Relaxed point defects in MgSCdSe (Pmn21)

Each is one defect in a periodic cell, named by the atoms that it adds and removes. Nearby atoms may have rearranged, and its site needn't be the most stable one. Unless it was free, the lattice is the bulk crystal's, which may come from another functional.

Li in place of one Mg atom (Cd12LiMg11S12Se12, charge +1), relaxed in r2SCAN:
48
Lattice="0 7.2841 -6.7512 0 7.2841 6.7512 12.5138 0 0" pbc="T T T"
Li 12.216 7.447 -6.524
S 4.136 7.807 -4.298
S 8.322 7.778 -4.295
S 12.491 7.728 -4.191
Cd 0.078 10.139 -3.597
Cd 4.188 10.26 -3.594
Cd 8.37 10.187 -3.486
Mg 2.061 6.812 -3.376
Mg 6.24 6.813 -3.402
Mg 10.398 6.78 -3.39
Se 0.623 2.236 -0.938
Se 8.431 2.856 -0.924
Se 4.385 3.056 -0.888
S 2.068 6.727 -0.901
S 6.282 6.811 -0.938
S 10.349 6.81 -0.923
Se 4.237 10.162 -0.93
Se 12.393 10.174 -0.927
Se 8.316 10.254 -0.847
Cd 2.253 4.311 -0.099
Cd 6.45 4.423 -0.115
Mg 12.465 7.741 -0.087
Cd 6.243 11.701 -0.145
Cd 10.38 11.672 -0.065
Mg 8.271 0.442 -0.006
Mg 4.162 0.706 0.01
Cd 10.063 4.55 0.032
Mg 4.188 7.732 -0.045
Mg 8.293 7.871 0.004
Cd 2.055 11.03 0.065
S 4.161 7.81 2.418
S 12.413 7.752 2.362
Se 10.484 4.321 2.542
Se 6.313 4.377 2.523
S 8.31 7.773 2.457
Se 6.294 11.683 2.488
Se 2.083 4.434 2.552
Se 2.113 11.638 2.553
Se 10.502 11.611 2.596
Mg 2.016 6.93 3.243
Cd 0.037 10.129 3.217
Cd 4.25 10.226 3.222
Cd 8.36 10.215 3.162
Mg 6.226 6.801 3.363
Mg 10.369 6.761 3.401
S 1.855 7.605 5.691
S 10.279 6.73 5.824
S 6.127 6.83 5.828

Li in place of one Mg atom (Cd24LiMg23S24Se24, charge -1), relaxed in r2SCAN:
96
Lattice="12.5138 -7.2841 0 12.5138 7.2841 0 0 -7.2841 13.5025" pbc="T T T"
Li 12.512 -6.847 0.015
S 12.512 0.503 2.449
S 12.513 -6.808 2.487
Se 6.26 -2.916 2.498
Se 10.436 -2.912 2.495
Se 14.586 -2.912 2.494
Se 18.763 -2.916 2.498
S 4.174 0.494 2.454
S 8.341 0.497 2.456
S 16.684 0.498 2.455
S 20.852 0.493 2.455
Se 10.422 4.373 2.484
Se 14.6 4.376 2.483
Cd 12.511 -4.402 3.188
Cd 8.355 -4.349 3.205
Cd 16.667 -4.348 3.205
Cd 8.347 2.945 3.21
Cd 16.674 2.947 3.208
Cd 12.512 2.955 3.199
Mg 10.455 -7.764 3.352
Mg 14.571 -7.763 3.353
Mg 6.252 -0.494 3.357
Mg 10.43 -0.5 3.352
Mg 14.595 -0.5 3.351
Mg 18.773 -0.494 3.356
S 10.42 -7.772 5.84
S 14.608 -7.771 5.841
S 6.259 -0.485 5.833
S 10.428 -0.483 5.825
S 14.598 -0.483 5.824
S 18.768 -0.485 5.832
Se 4.171 -4.355 5.869
Se 8.342 -4.356 5.869
Se 16.684 -4.356 5.869
Se 20.855 -4.356 5.871
Se 12.514 -4.349 5.867
Se 12.514 2.928 5.858
Cd 2.082 -2.927 6.602
Cd 6.258 -2.928 6.601
Cd 10.433 -2.927 6.598
Cd 14.594 -2.926 6.598
Cd 18.769 -2.927 6.601
Cd 22.946 -2.927 6.601
Mg 8.342 -6.776 6.739
Mg 12.513 -6.771 6.724
Mg 16.685 -6.775 6.741
Mg 8.345 0.509 6.736
Mg 12.513 0.513 6.739
Mg 16.681 0.51 6.734
Se 10.433 -10.206 9.25
S 4.174 -6.781 9.197
S 8.339 -6.784 9.21
S 12.512 -6.784 9.203
S 16.686 -6.783 9.211
S 20.852 -6.783 9.199
Se 10.426 -2.915 9.248
Se 14.596 -2.913 9.248
S 12.512 0.495 9.195
Se 14.588 -10.206 9.25
Se 6.253 -2.917 9.254
Se 18.769 -2.918 9.255
Cd 12.51 -11.646 10.043
Cd 4.161 -4.346 9.99
Cd 8.344 -4.341 9.989
Cd 12.511 -4.341 9.99
Cd 16.676 -4.34 9.991
Cd 20.861 -4.347 9.991
Mg 6.25 -7.777 10.117
Mg 10.429 -7.784 10.111
Mg 14.596 -7.785 10.111
Mg 18.774 -7.777 10.118
Mg 10.428 -0.49 10.143
Mg 14.597 -0.487 10.141
Se 8.338 -11.628 12.636
Se 16.685 -11.626 12.635
S 6.266 -7.762 12.583
S 10.43 -7.764 12.578
S 14.594 -7.765 12.578
S 18.759 -7.761 12.584
S 22.907 -7.752 12.564
S 2.117 -7.747 12.562
Se 8.354 -4.356 12.637
Se 16.666 -4.354 12.638
Se 12.513 -4.341 12.635
Se 12.509 -11.712 12.66
Cd 6.246 -10.206 13.339
Cd 10.477 -10.228 13.327
Cd 14.545 -10.229 13.325
Cd 18.777 -10.204 13.34
Cd 10.433 -2.855 13.315
Cd 14.589 -2.848 13.314
Mg 4.152 -6.785 13.472
Mg 8.349 -6.777 13.484
Mg 12.513 -6.763 13.477
Mg 16.674 -6.776 13.483
Mg 20.874 -6.787 13.472

One S vacancy (Cd12Mg12S11Se12, charge -2), loosely relaxed in r2SCAN:
47
Lattice="0 7.2841 -6.7512 0 7.2841 6.7512 12.5138 0 0" pbc="T T T"
S 4.377 7.79 -4.324
S 8.299 7.87 -4.334
Mg 10.579 7.055 -3.74
Cd 0.495 8.955 -3.663
Cd 8.43 10.354 -3.626
Cd 4.012 10.21 -3.485
Mg 6.355 6.772 -3.358
Mg 2.339 6.966 -3.187
S 10.502 6.843 -1.099
Se 12.485 10.196 -1.036
Se 12.485 2.886 -0.884
Se 8.365 2.968 -0.887
S 6.273 6.793 -0.876
Se 8.311 10.22 -0.939
Se 4.139 2.926 -0.837
Se 4.121 10.218 -0.804
S 2.172 6.706 -0.727
Cd 6.244 11.644 -0.152
Cd 10.454 11.624 -0.23
Cd 1.958 11.663 -0.173
Cd 6.248 4.332 -0.099
Cd 10.482 4.443 -0.125
Mg 0.043 7.845 -0.075
Mg 8.428 7.795 -0.111
Mg 4.091 0.483 -0.024
Mg 8.295 0.533 -0.043
Cd 2.024 4.276 0.054
Mg 4.197 7.802 0.097
Mg 12.174 0.539 0.277
S 8.34 7.786 2.374
S 12.48 7.839 2.416
Se 10.428 11.755 2.441
Se 10.614 4.308 2.487
Se 6.18 4.37 2.548
Se 6.267 11.63 2.519
Se 2.048 11.809 2.528
S 4.117 7.814 2.564
Se 1.896 4.318 2.663
Cd 8.414 10.221 3.2
Cd 4.089 10.295 3.247
Cd 12.493 10.282 3.214
Mg 10.412 6.709 3.252
Mg 6.254 6.803 3.333
Mg 1.982 6.765 3.421
S 10.291 6.777 5.709
S 6.201 6.8 5.801
S 1.914 6.861 5.93

One S vacancy (Cd12Mg12S11Se12, charge -1, atomic moments summing to 0.3 μB), loosely relaxed in r2SCAN:
47
Lattice="0 7.2841 -6.7512 0 7.2841 6.7512 12.5138 0 0" pbc="T T T"
S 4.275 7.816 -4.309
S 8.275 7.838 -4.312
Cd 0.225 9.135 -3.765
Cd 8.423 10.308 -3.575
Mg 10.458 6.963 -3.538
Cd 4.105 10.261 -3.521
Mg 6.277 6.788 -3.362
Mg 2.163 7.013 -3.287
S 10.455 6.799 -1.009
Se 12.506 10.159 -1.025
Se 0.009 2.929 -0.893
Se 4.147 2.938 -0.879
Se 8.369 2.96 -0.884
S 6.252 6.802 -0.886
Se 8.323 10.229 -0.887
S 2.125 6.755 -0.822
Se 4.147 10.233 -0.835
Cd 1.985 11.623 -0.171
Cd 10.486 11.603 -0.215
Cd 6.252 4.347 -0.142
Cd 10.464 4.382 -0.059
Mg 8.379 7.801 -0.052
Cd 6.25 11.661 -0.134
Mg 4.128 0.509 -0.02
Mg 8.326 0.527 -0.028
Cd 2.079 4.339 0.007
Mg 0.013 7.818 -0.028
Mg 4.171 7.812 0.049
Mg 12.344 0.549 0.102
S 8.373 7.791 2.43
S 12.5 7.816 2.449
Se 6.244 4.386 2.516
S 4.119 7.809 2.524
Se 6.255 11.642 2.528
Se 2.043 11.833 2.503
Se 10.458 11.757 2.452
Se 10.662 4.211 2.554
Se 1.913 4.254 2.618
Cd 0.013 10.273 3.202
Cd 4.08 10.295 3.212
Cd 8.413 10.256 3.202
Mg 10.446 6.674 3.301
Mg 6.258 6.821 3.343
Mg 2.017 6.717 3.391
S 6.227 6.81 5.818
S 10.365 6.775 5.776
S 1.979 6.828 5.901

One Se vacancy (Cd12Mg12S12Se11, charge +2), relaxed in r2SCAN:
47
Lattice="0 7.2841 -6.7512 0 7.2841 6.7512 12.5138 0 0" pbc="T T T"
S 0.001 7.75 -4.271
S 4.17 7.755 -4.309
S 8.345 7.755 -4.308
Cd 4.204 10.185 -3.599
Cd 8.31 10.185 -3.601
Mg 2.109 6.792 -3.377
Mg 6.258 6.766 -3.404
Mg 10.408 6.79 -3.378
Se 4.223 2.944 -0.897
Se 8.291 2.943 -0.897
S 2.09 6.801 -0.906
S 6.259 6.832 -0.936
S 10.426 6.801 -0.907
Se 4.12 10.16 -0.93
Se 8.39 10.159 -0.933
Se 12.512 2.95 -0.778
Cd 2.181 4.344 -0.159
Cd 10.33 4.345 -0.16
Cd 6.255 11.571 -0.219
Cd 6.257 4.425 -0.145
Mg 0 0.475 0.007
Mg 4.232 0.56 -0.018
Mg 8.283 0.559 -0.016
Mg 4.189 7.767 0.028
Mg 8.328 7.767 0.029
Cd 2.531 11.888 0.034
Cd 9.985 11.887 0.032
Mg 0.001 7.248 0.181
Se 6.258 11.649 2.43
Cd 12.512 2.944 2.519
Se 2.118 4.384 2.526
Se 6.257 4.373 2.5
Se 10.396 4.384 2.525
S 0.002 7.769 2.525
S 4.176 7.776 2.473
S 8.339 7.775 2.474
Se 2.065 11.626 2.552
Se 10.452 11.624 2.552
Cd 4.216 10.207 3.214
Cd 8.3 10.205 3.214
Cd 0.002 10.19 3.298
Mg 2.121 6.8 3.391
Mg 6.257 6.783 3.379
Mg 10.396 6.8 3.389
S 6.257 6.75 5.839
S 2.107 6.853 5.852
S 10.408 6.853 5.85

One Se vacancy (Cd12Mg12S12Se11, charge -2), relaxed in r2SCAN:
47
Lattice="0 7.2841 -6.7512 0 7.2841 6.7512 12.5138 0 0" pbc="T T T"
S 0.012 7.611 -4.434
S 4.169 7.808 -4.277
S 8.361 7.794 -4.293
Cd 4.042 10.274 -3.457
Mg 2.057 6.733 -3.424
Mg 10.474 6.711 -3.45
Mg 6.264 6.789 -3.419
Cd 8.436 10.247 -3.436
Cd 12.351 9.801 -2.575
Se 8.308 2.944 -0.851
Se 12.512 2.917 -0.91
S 2.093 6.746 -0.925
S 10.375 6.692 -0.949
S 6.247 6.866 -0.933
Se 4.184 2.984 -0.802
Se 3.942 10.346 -0.795
Se 8.578 10.339 -0.788
Mg 12.466 7.918 -0.344
Cd 11.234 11.707 -0.251
Cd 6.267 11.535 -0.192
Cd 1.47 11.783 -0.21
Mg 0.015 0.453 -0.109
Cd 6.266 4.427 -0.097
Mg 4.128 7.887 -0.068
Mg 8.37 7.877 -0.08
Mg 4.19 0.529 -0.014
Mg 8.366 0.492 -0.033
Cd 2.018 4.331 0.02
Cd 10.451 4.29 -0.022
S 12.509 7.865 2.218
S 4.194 7.766 2.415
S 8.324 7.759 2.406
Se 10.402 11.591 2.406
Se 2.154 11.608 2.475
Se 6.26 11.629 2.503
Se 6.25 4.311 2.568
Se 10.6 4.27 2.613
Se 1.847 4.262 2.655
Mg 2.045 6.767 3.233
Mg 10.47 6.77 3.238
Cd 8.37 10.199 3.232
Cd 0.013 10.264 3.203
Cd 4.173 10.193 3.285
Mg 6.26 6.755 3.36
S 2.164 6.945 5.686
S 10.403 6.885 5.693
S 6.265 6.764 5.84

One Se vacancy (Cd12Mg12S12Se11, charge +1, atomic moments summing to 0.4 μB), relaxed in r2SCAN:
47
Lattice="0 7.2841 -6.7512 0 7.2841 6.7512 12.5138 0 0" pbc="T T T"
S 0 7.774 -4.27
S 4.175 7.767 -4.286
S 8.342 7.77 -4.288
Cd 4.197 10.179 -3.487
Cd 8.321 10.182 -3.486
Mg 2.103 6.767 -3.408
Mg 6.259 6.761 -3.387
Mg 10.412 6.765 -3.409
Se 4.201 2.909 -0.891
Se 8.313 2.909 -0.896
S 2.085 6.825 -0.925
S 6.257 6.823 -0.912
S 10.431 6.826 -0.927
Se 4.029 10.264 -0.839
Se 8.484 10.264 -0.835
Se 0 2.979 -0.731
Cd 2.188 4.374 -0.152
Cd 10.326 4.375 -0.158
Cd 1.812 11.625 -0.168
Cd 6.256 11.604 -0.194
Cd 10.7 11.627 -0.169
Cd 6.258 4.378 -0.132
Mg 0 0.491 -0.014
Mg 4.183 0.486 -0.006
Mg 8.329 0.486 -0.008
Mg 4.182 7.834 -0.001
Mg 8.333 7.833 -0.004
Mg 0.001 7.439 0.122
Se 6.257 4.347 2.523
Se 2.136 4.397 2.531
Se 10.381 4.398 2.526
S -0.001 7.813 2.503
S 4.175 7.777 2.461
S 8.34 7.775 2.458
Se 2.053 11.622 2.494
Se 6.259 11.644 2.464
Se 10.464 11.619 2.492
Cd 0 2.977 2.622
Cd 4.185 10.22 3.2
Cd 8.332 10.218 3.195
Mg 2.101 6.82 3.398
Mg 6.257 6.778 3.369
Mg 10.412 6.819 3.397
Cd 0.003 10.242 3.358
S 6.255 6.773 5.834
S 2.07 6.797 5.851
S 10.443 6.798 5.851

One Se vacancy (Cd12Mg12S12Se11, charge -1, atomic moments summing to 0.5 μB), relaxed in r2SCAN:
47
Lattice="0 7.2841 -6.7512 0 7.2841 6.7512 12.5138 0 0" pbc="T T T"
S 0.005 7.787 -4.284
S 4.166 7.792 -4.29
S 8.356 7.786 -4.302
Mg 10.459 6.73 -3.452
Cd 4.096 10.243 -3.478
Cd 8.404 10.232 -3.47
Mg 2.063 6.745 -3.425
Mg 6.261 6.783 -3.417
Cd 12.456 10.057 -2.73
S 10.406 6.75 -0.952
Se 8.351 2.929 -0.88
Se 12.506 2.94 -0.886
S 2.086 6.771 -0.926
S 6.252 6.835 -0.927
Se 4.153 2.954 -0.844
Se 3.967 10.316 -0.815
Se 8.556 10.315 -0.813
Cd 11.11 11.544 -0.341
Cd 1.501 11.614 -0.292
Mg 12.49 7.847 -0.223
Cd 6.264 11.566 -0.187
Cd 6.265 4.371 -0.142
Mg 8.36 7.859 -0.058
Mg 0.004 0.518 -0.008
Mg 4.161 0.492 -0.026
Mg 8.377 0.469 -0.038
Cd 2.037 4.341 -0.006
Cd 10.442 4.331 -0.035
Mg 4.148 7.863 -0.044
S 12.509 7.857 2.282
S 4.168 7.771 2.44
S 8.345 7.768 2.428
Se 2.091 11.631 2.408
Se 10.446 11.619 2.352
Se 6.254 4.323 2.529
Se 6.259 11.625 2.497
Se 1.908 4.289 2.645
Se 10.565 4.304 2.608
Cd 4.14 10.223 3.236
Cd 8.393 10.226 3.198
Cd 0.002 10.265 3.234
Mg 2.041 6.785 3.306
Mg 6.258 6.766 3.349
Mg 10.467 6.785 3.307
S 2.079 6.845 5.777
S 6.261 6.767 5.828
S 10.462 6.8 5.779

One Cd vacancy (Cd11Mg12S12Se12, charge -2), relaxed in r2SCAN:
47
Lattice="0 7.2841 -6.7512 0 7.2841 6.7512 12.5138 0 0" pbc="T T T"
S 12.511 7.72 -4.336
S 4.165 7.805 -4.282
S 8.346 7.804 -4.279
Cd 4.023 10.3 -3.555
Cd 8.482 10.3 -3.553
Mg 2.012 6.822 -3.414
Mg 6.255 6.825 -3.392
Mg 10.499 6.819 -3.412
Se 12.511 10.192 -1.092
Se 4.143 2.94 -0.852
Se 12.512 2.925 -0.899
S 2.086 6.781 -0.919
S 6.254 6.782 -0.91
S 10.425 6.779 -0.916
Se 4.161 10.224 -0.867
Se 8.345 10.22 -0.866
Se 8.368 2.939 -0.848
Cd 1.957 11.591 -0.187
Cd 10.549 11.589 -0.189
Cd 6.255 4.334 -0.116
Mg 12.512 7.892 -0.056
Cd 6.254 11.625 -0.148
Mg -0.001 0.503 0.025
Mg 4.144 0.503 -0.004
Mg 8.366 0.502 -0.001
Cd 2.038 4.369 0.007
Cd 10.475 4.367 0.013
Mg 4.151 7.799 -0.031
Mg 8.359 7.796 -0.03
S 12.511 7.805 2.43
Se 6.253 4.332 2.539
S 4.176 7.779 2.454
S 8.335 7.779 2.455
Se 2.101 11.653 2.486
Se 6.256 11.662 2.524
Se 10.408 11.651 2.483
Se 1.886 4.297 2.584
Se 10.625 4.294 2.59
Cd 4.151 10.219 3.239
Cd 8.36 10.219 3.243
Cd 12.511 10.236 3.223
Mg 2.071 6.699 3.315
Mg 10.438 6.698 3.318
Mg 6.255 6.765 3.351
S 2.094 6.784 5.81
S 6.255 6.799 5.839
S 10.417 6.785 5.812

One interstitial S atom (Cd12Mg12S13Se12, charge -2), relaxed in r2SCAN:
49
Lattice="0 7.2841 -6.7512 0 7.2841 6.7512 12.5138 0 0" pbc="T T T"
S 4.173 7.761 -4.27
S 0.372 7.524 -4.105
S 7.972 7.521 -4.109
Cd 8.531 10.092 -3.685
Cd 12.328 10.094 -3.684
Mg 10.43 7.046 -3.58
Cd 4.172 10.197 -3.504
Mg 2.31 6.593 -3.238
Mg 6.037 6.587 -3.24
Se 0.019 2.991 -0.968
Se 8.329 2.988 -0.966
S 10.431 6.82 -1.019
Se 0.004 10.205 -0.976
Se 8.342 10.204 -0.977
Se 4.175 2.874 -0.793
S 2.154 6.747 -0.789
S 6.194 6.746 -0.791
Se 4.174 10.2 -0.841
Cd 10.43 11.651 -0.282
Cd 2.05 11.672 -0.203
Cd 6.297 11.672 -0.198
Cd 2.078 4.303 -0.064
Cd 6.271 4.302 -0.061
Mg 8.366 7.794 -0.091
Mg 12.496 7.795 -0.091
Mg 4.173 0.42 0.003
Cd 10.43 4.371 -0.038
Mg 4.175 7.798 0.114
Mg 8.537 0.628 0.245
Mg 12.325 0.632 0.244
S 10.429 1.698 1.566
S 0.049 7.936 2.394
S 8.299 7.935 2.393
Se 10.432 11.784 2.385
Se 2.228 11.546 2.463
Se 6.119 11.537 2.467
Se 2.017 4.297 2.579
Se 6.327 4.297 2.581
Se 10.429 4.782 2.564
S 4.174 7.612 2.562
Cd 8.357 10.383 3.159
Cd 12.509 10.385 3.156
Cd 4.169 10.018 3.313
Mg 1.986 6.748 3.409
Mg 6.362 6.749 3.41
Mg 10.432 7.105 3.353
S 10.431 6.794 5.765
S 2.008 6.839 5.875
S 6.337 6.837 5.875

One interstitial S atom (Cd12Mg12S13Se12, charge -1, atomic moments summing to 0.7 μB), loosely relaxed in r2SCAN:
49
Lattice="0 7.2841 -6.7512 0 7.2841 6.7512 12.5138 0 0" pbc="T T T"
S 10.307 8.817 -4.987
S 4.199 7.8 -4.284
S 0.389 7.635 -4.183
S 8.008 7.565 -4.244
Cd 12.373 10.142 -3.635
Cd 8.46 10.179 -3.632
Mg 10.492 6.91 -3.498
Cd 4.164 10.228 -3.491
Mg 2.319 6.663 -3.259
Mg 6.058 6.655 -3.249
S 10.44 6.828 -0.995
Se 8.335 10.2 -0.955
Se 12.485 2.944 -0.872
Se 8.336 2.969 -0.927
Se 0.007 10.203 -0.949
Se 4.16 2.893 -0.828
S 2.141 6.745 -0.815
S 6.22 6.76 -0.816
Se 4.168 10.206 -0.832
Cd 10.432 11.627 -0.248
Cd 2.054 11.668 -0.176
Cd 6.281 11.667 -0.192
Cd 2.069 4.302 -0.067
Cd 6.251 4.307 -0.091
Cd 10.407 4.403 -0.081
Mg 0.006 7.801 -0.062
Mg 8.364 7.799 -0.062
Mg 4.167 0.453 -0.009
Mg 8.441 0.551 0.077
Mg 4.174 7.797 0.085
Mg 12.385 0.534 0.158
S 0.057 7.914 2.414
S 8.326 7.9 2.413
Se 10.447 11.729 2.421
Se 6.296 4.331 2.55
Se 10.453 4.695 2.537
S 4.181 7.682 2.533
Se 2.176 11.594 2.494
Se 6.177 11.599 2.478
Se 2.036 4.333 2.57
Cd 0.006 10.333 3.232
Cd 8.354 10.338 3.191
Mg 10.458 7.039 3.341
Cd 4.177 10.099 3.272
Mg 2.029 6.771 3.397
Mg 6.333 6.772 3.377
S 6.301 6.821 5.837
S 10.431 6.768 5.761
S 2.026 6.825 5.861

One interstitial Se atom (Cd12Mg12S12Se13, charge -2), relaxed in r2SCAN:
49
Lattice="0 7.2841 -6.7512 0 7.2841 6.7512 12.5138 0 0" pbc="T T T"
S 4.171 7.737 -4.297
S 0.375 7.47 -4.134
S 7.965 7.467 -4.138
Cd 8.5 10.099 -3.663
Cd 12.355 10.104 -3.665
Mg 10.429 6.973 -3.571
Cd 4.173 10.17 -3.538
Mg 2.314 6.562 -3.257
Mg 6.028 6.556 -3.259
Se 0.022 2.959 -1.01
Se 8.327 2.958 -1.009
S 10.43 6.786 -1.033
Se 0.006 10.175 -0.98
Se 8.34 10.175 -0.978
Se 4.174 10.155 -0.877
Se 4.175 2.841 -0.812
S 2.151 6.716 -0.81
S 6.197 6.716 -0.812
Cd 10.431 11.642 -0.33
Cd 2.062 11.629 -0.225
Cd 6.284 11.628 -0.215
Cd 2.071 4.268 -0.099
Cd 6.28 4.268 -0.098
Mg 8.368 7.759 -0.102
Mg 12.494 7.759 -0.103
Mg 4.172 0.393 -0.016
Cd 10.431 4.344 -0.026
Mg 4.175 7.76 0.088
Mg 8.455 0.56 0.192
Mg 12.403 0.562 0.194
Se 10.427 1.747 1.551
Se 10.433 11.747 2.346
S 0.063 7.934 2.373
S 8.284 7.933 2.373
Se 2.253 11.522 2.433
Se 6.096 11.51 2.441
Se 2.027 4.277 2.546
Se 6.317 4.278 2.547
S 4.174 7.578 2.534
Se 10.428 4.832 2.571
Cd 0.013 10.386 3.123
Cd 8.342 10.384 3.125
Mg 10.431 7.143 3.344
Cd 4.167 9.975 3.297
Mg 1.983 6.725 3.371
Mg 6.365 6.726 3.374
S 2.02 6.796 5.84
S 6.324 6.793 5.843
S 10.43 6.787 5.753

One interstitial Se atom (Cd12Mg12S12Se13, charge -1, atomic moments summing to 0.7 μB), relaxed in r2SCAN:
49
Lattice="0 7.2841 -6.7512 0 7.2841 6.7512 12.5138 0 0" pbc="T T T"
S 8.002 7.342 -4.271
S 0.275 7.517 -4.322
S 4.175 7.705 -4.285
Mg 10.421 7.046 -3.588
Cd 0.07 10.02 -3.58
Cd 4.273 10.134 -3.511
Cd 8.091 9.806 -3.395
Mg 6.036 6.494 -3.283
Mg 2.22 6.611 -3.319
S 10.389 6.896 -1.096
Se 0.008 2.907 -0.988
Se 8.339 2.968 -1.015
S 2.075 6.715 -0.859
Se 4.182 10.141 -0.86
Se 12.499 10.172 -0.931
Se 4.153 2.85 -0.807
S 6.195 6.714 -0.843
Se 8.303 10.209 -0.82
Cd 10.434 4.432 -0.318
Cd 2.074 11.599 -0.21
Cd 10.443 11.648 -0.24
Cd 2.042 4.275 -0.08
Cd 6.261 4.264 -0.114
Mg 8.326 7.752 -0.052
Cd 6.215 11.678 -0.14
Mg 4.163 0.412 -0.011
Mg 12.51 0.521 0.013
Mg 4.135 7.733 0.046
Mg 12.456 7.737 -0.026
Mg 8.418 0.622 0.122
Se 10.212 2.238 1.95
Se 11.191 4.998 2.153
S 8.306 7.812 2.418
S 0.038 7.966 2.433
Se 2.229 11.551 2.445
Se 10.422 11.761 2.412
Se 6.363 4.305 2.533
S 4.148 7.578 2.493
Se 6.101 11.437 2.492
Se 2.189 4.234 2.554
Cd 8.362 10.295 3.101
Cd 0.01 10.398 3.134
Mg 1.977 6.686 3.328
Cd 4.113 9.955 3.306
Mg 6.296 6.731 3.394
Mg 10.417 7.023 3.381
S 2.065 6.747 5.792
S 6.3 6.812 5.845
S 10.415 6.818 5.824

One interstitial Mg atom (Cd12Mg13S12Se12, charge +2), relaxed in r2SCAN:
49
Lattice="0 7.2841 -6.7512 0 7.2841 6.7512 12.5138 0 0" pbc="T T T"
S 4.22 7.792 -4.356
S 12.463 7.792 -4.356
S 8.342 7.603 -4.317
Cd 8.343 9.967 -3.704
Cd 4.174 10.231 -3.59
Cd 12.509 10.231 -3.587
Mg 2.085 6.841 -3.471
Mg 6.212 6.736 -3.356
Mg 10.473 6.736 -3.357
S 2.085 6.749 -1.009
Se 8.341 10.315 -0.978
Se 4.219 2.91 -0.855
Se 12.46 2.91 -0.855
S 6.256 6.831 -0.887
S 10.427 6.831 -0.888
Se 0.041 10.199 -0.946
Se 4.129 10.198 -0.949
Se 8.341 2.942 -0.783
Cd 2.082 4.325 -0.21
Cd 2.087 11.656 -0.18
Mg 4.187 0.48 -0.064
Mg 12.497 0.481 -0.064
Cd 6.253 4.403 -0.129
Cd 10.428 4.404 -0.128
Mg 0.062 7.793 -0.085
Mg 4.108 7.794 -0.086
Mg 8.341 0.536 0.003
Mg 8.342 7.807 -0.02
Cd 6.137 11.525 -0.028
Cd 10.546 11.525 -0.026
Se 2.084 4.366 2.443
S 0.112 7.877 2.378
S 4.057 7.877 2.377
S 8.342 7.71 2.507
Se 2.085 11.711 2.456
Se 6.353 4.419 2.583
Se 10.331 4.421 2.584
Se 6.274 11.597 2.559
Se 10.409 11.597 2.561
Mg 6.063 6.931 3.202
Mg 10.622 6.933 3.206
Mg 2.085 6.765 3.336
Cd 8.341 10.171 3.331
Cd 0.06 10.281 3.253
Cd 4.111 10.28 3.254
Mg 8.34 5.388 4.423
S 6.402 6.657 5.687
S 10.281 6.659 5.688
S 2.085 6.803 5.796

S in place of one Mg atom (Cd12Mg11S13Se12, charge +2), loosely relaxed in r2SCAN:
48
Lattice="0 7.2841 -6.7512 0 7.2841 6.7512 12.5138 0 0" pbc="T T T"
S 0.009 7.9 -4.385
S 4.188 7.792 -4.281
S 8.328 7.789 -4.285
Cd 4.218 10.213 -3.495
Cd 8.295 10.21 -3.496
Cd 0 10.349 -3.473
Mg 2.155 6.768 -3.414
Mg 6.259 6.779 -3.367
Mg 10.365 6.767 -3.424
S 10.458 6.768 -0.956
Se 4.175 2.893 -0.931
Se 8.323 2.895 -0.931
S 2.056 6.77 -0.948
S 6.254 6.792 -0.915
Se 4.153 10.228 -0.859
Se 8.351 10.224 -0.86
Se 12.504 10.17 -0.853
Se 0.009 2.622 -0.694
Cd 6.249 4.358 -0.175
Cd 6.254 11.645 -0.161
Cd 2.321 4.43 -0.051
Cd 10.182 4.429 -0.06
Cd 2.065 11.599 -0.1
Cd 10.431 11.611 -0.109
Mg 4.257 0.523 0.027
Mg 8.258 0.52 0.021
S 0.015 0.583 0.02
Mg 12.512 7.747 0.006
Mg 4.173 7.8 -0.037
Mg 8.339 7.797 -0.041
S 4.172 7.775 2.428
S 8.338 7.775 2.423
Se 2.116 4.376 2.541
Se 6.256 4.361 2.466
Se 10.397 4.367 2.529
S 12.511 7.721 2.479
Se 6.254 11.67 2.483
Se 2.061 11.625 2.562
Se 10.449 11.623 2.557
Cd 12.511 10.144 3.038
Cd 4.21 10.2 3.156
Cd 8.299 10.199 3.157
Mg 6.257 6.776 3.329
Mg 10.386 6.802 3.345
Mg 2.12 6.811 3.35
S 6.253 6.777 5.797
S 10.332 6.771 5.843
S 2.167 6.776 5.861

S in place of one Mg atom (Cd12Mg11S13Se12, charge -2), loosely relaxed in r2SCAN:
48
Lattice="0 7.2841 -6.7512 0 7.2841 6.7512 12.5138 0 0" pbc="T T T"
S 1.364 7.278 -6.246
S 8.324 7.814 -4.291
S 4.293 7.823 -4.165
S 12.437 7.94 -4.049
Mg 2.048 6.819 -3.722
Cd 8.352 10.244 -3.506
Cd 4.111 10.267 -3.494
Cd 12.47 10.354 -3.515
Mg 10.419 6.835 -3.397
Mg 6.315 6.768 -3.347
S 2.065 6.793 -1.052
Se 8.297 2.963 -0.856
S 6.273 6.731 -0.889
S 10.349 6.825 -0.919
Se 4.234 10.125 -0.855
Se 8.327 10.242 -0.85
Se 12.418 10.267 -0.85
Se 12.414 2.798 -0.837
Se 4.101 2.915 -0.834
Cd 1.894 4.345 -0.336
Cd 10.479 4.363 -0.241
Cd 6.236 11.712 -0.169
Cd 10.394 11.823 -0.168
Cd 6.2 4.304 -0.093
Mg 4.143 7.697 -0.089
Mg 12.494 7.803 -0.145
Cd 2.083 11.429 -0.064
Mg 8.305 0.514 -0.04
Mg 8.301 7.824 0.012
Mg 3.94 0.531 0.161
Se 2.07 4.371 2.364
Se 10.363 4.44 2.441
S 4.151 7.766 2.387
S 12.449 7.805 2.359
S 8.255 7.833 2.467
Se 6.219 11.648 2.505
Se 10.403 11.689 2.497
Se 6.234 4.397 2.564
Se 2.09 11.543 2.561
Mg 2.01 6.785 3.195
Cd 8.333 10.265 3.249
Cd 4.175 10.156 3.278
Cd 12.447 10.218 3.332
Mg 6.195 6.816 3.436
Mg 10.358 6.826 3.37
S 2.52 6.378 5.55
S 10.271 6.849 5.755
S 6.164 6.87 5.902
